Relaxed structures from a DFT study of the gas-phase protolysis SiH2I2 + N2H4 → SiH2INHNH2 + HI

They can include metastable forms and fragments. Learned potentials proposed many of the starting structures.

A free molecule (5 H, 1 I, 2 N and 1 Si atoms, singlet), relaxed in ωB97X-D3(BJ):
9
pbc="F F F"
N -0.372 1.309 -0.874
H -1.142 1.386 -0.215
H -0.72 0.892 -1.73
N 0.652 0.483 -0.34
H 1.457 1.029 -0.076
Si 0.284 -0.988 0.443
H -0.426 -1.899 -0.481
H 1.538 -1.564 0.975
I -1.271 -0.65 2.298
